Relaxed crystal structures

Nb3Au (P4/nmm), relaxed in r2SCAN:
{"group": "P4/nmm", "origin": 2, "cell": {"a": 3.358, "c": 12.662}, "sites": [["Au", "2c", 0.25, 0.25, 0.0629], ["Nb", "2c", 0.25, 0.25, 0.816], ["Nb", "2c", 0.25, 0.25, 0.3073], ["Nb", "2c", 0.25, 0.25, 0.5676]]}

TaNb2Sn (P4/nmm), relaxed in r2SCAN:
{"group": "P4/nmm", "origin": 2, "cell": {"a": 3.484, "c": 12.573}, "sites": [["Sn", "2c", 0.25, 0.25, 0.0725], ["Nb", "2c", 0.25, 0.25, 0.8052], ["Nb", "2c", 0.25, 0.25, 0.3144], ["Ta", "2c", 0.25, 0.25, 0.5628]]}

TaNb2Sn (P4/nmm), no spin, relaxed in r2SCAN:
{"group": "P4/nmm", "origin": 2, "cell": {"a": 3.484, "c": 12.573}, "sites": [["Sn", "2c", 0.25, 0.25, 0.0725], ["Nb", "2c", 0.25, 0.25, 0.8052], ["Nb", "2c", 0.25, 0.25, 0.3144], ["Ta", "2c", 0.25, 0.25, 0.5628]]}

Nb2AuB (Cmcm), relaxed in r2SCAN:
{"group": "Cmcm", "cell": {"a": 3.384, "b": 21.133, "c": 3.253}, "sites": [["B", "4c", 0, 0.4755, 0.25], ["Nb", "4c", 0, 0.0599, 0.25], ["Nb", "4c", 0, 0.3578, 0.25], ["Au", "4c", 0, 0.2123, 0.25]]}

Ta2Nb4AuBi (Cmcm), relaxed in r2SCAN:
{"group": "Cmcm", "cell": {"a": 4.732, "b": 28.728, "c": 4.732}, "sites": [["Ta", "4c", 0, 0.0298, 0.25], ["Ta", "4c", 0, 0.47, 0.25], ["Nb", "4c", 0, 0.1383, 0.25], ["Nb", "4c", 0, 0.3618, 0.25], ["Nb", "4c", 0, 0.5846, 0.25], ["Nb", "4c", 0, 0.9146, 0.25], ["Au", "4c", 0, 0.6935, 0.25], ["Bi", "4c", 0, 0.7972, 0.25]]}

Ta2Nb4AuIn (Pmma), relaxed in r2SCAN:
{"group": "Pmma", "cell": {"a": 4.795, "b": 4.745, "c": 12.957}, "sites": [["Ta", "2e", 0.25, 0, 0.9347], ["Ta", "2f", 0.25, 0.5, 0.0657], ["Nb", "2e", 0.25, 0, 0.1893], ["Nb", "2f", 0.25, 0.5, 0.8131], ["Nb", "2e", 0.25, 0, 0.6987], ["Nb", "2f", 0.25, 0.5, 0.3016], ["In", "2e", 0.25, 0, 0.437], ["Au", "2f", 0.25, 0.5, 0.5694]]}

Nb4W2AuHg (Pmma), relaxed in r2SCAN:
{"group": "Pmma", "cell": {"a": 4.688, "b": 4.671, "c": 12.864}, "sites": [["W", "2e", 0.25, 0, 0.9399], ["W", "2f", 0.25, 0.5, 0.0609], ["Nb", "2e", 0.25, 0, 0.1831], ["Nb", "2f", 0.25, 0.5, 0.8184], ["Nb", "2e", 0.25, 0, 0.6956], ["Nb", "2f", 0.25, 0.5, 0.3054], ["Hg", "2e", 0.25, 0, 0.4365], ["Au", "2f", 0.25, 0.5, 0.5701]]}

Nb2WAu (P4/nmm), relaxed in r2SCAN:
{"group": "P4/nmm", "origin": 2, "cell": {"a": 3.304, "c": 12.635}, "sites": [["Nb", "2c", 0.25, 0.25, 0.1865], ["Nb", "2c", 0.25, 0.25, 0.6857], ["W", "2c", 0.25, 0.25, 0.4382], ["Au", "2c", 0.25, 0.25, 0.9349]]}

Nb3Au (P4/nmm), relaxed in PBEsol:
{"group": "P4/nmm", "origin": 2, "cell": {"a": 3.329, "c": 12.549}, "sites": [["Au", "2c", 0.25, 0.25, 0.0625], ["Nb", "2c", 0.25, 0.25, 0.8161], ["Nb", "2c", 0.25, 0.25, 0.3075], ["Nb", "2c", 0.25, 0.25, 0.5676]]}

TaNb2Au (P4/nmm), relaxed in PBEsol:
{"group": "P4/nmm", "origin": 2, "cell": {"a": 3.325, "c": 12.569}, "sites": [["Au", "2c", 0.25, 0.25, 0.0627], ["Ta", "2c", 0.25, 0.25, 0.8161], ["Nb", "2c", 0.25, 0.25, 0.3079], ["Nb", "2c", 0.25, 0.25, 0.567]]}

Nb2Au (Cmme), relaxed in r2SCAN:
{"group": "Cmme", "cell": {"a": 3.438, "b": 4.453, "c": 13.943}, "sites": [["Au", "4g", 0, 0.25, 0.0857], ["Nb", "4g", 0, 0.25, 0.7526], ["Nb", "4g", 0, 0.25, 0.4148]]}

Nb5Au2 (I4/mmm), relaxed in r2SCAN:
{"group": "I4/mmm", "cell": {"a": 3.375, "c": 21.954}, "sites": [["Nb", "2a", 0, 0, 0], ["Nb", "4e", 0, 0, 0.4254], ["Nb", "4e", 0, 0, 0.1443], ["Au", "4e", 0, 0, 0.2859]]}

Nb3Au (P4/mmm), relaxed in r2SCAN:
{"group": "P4/mmm", "cell": {"a": 3.38, "c": 6.242}, "sites": [["Au", "1a", 0, 0, 0], ["Nb", "2h", 0.5, 0.5, 0.2617], ["Nb", "1b", 0, 0, 0.5]]}
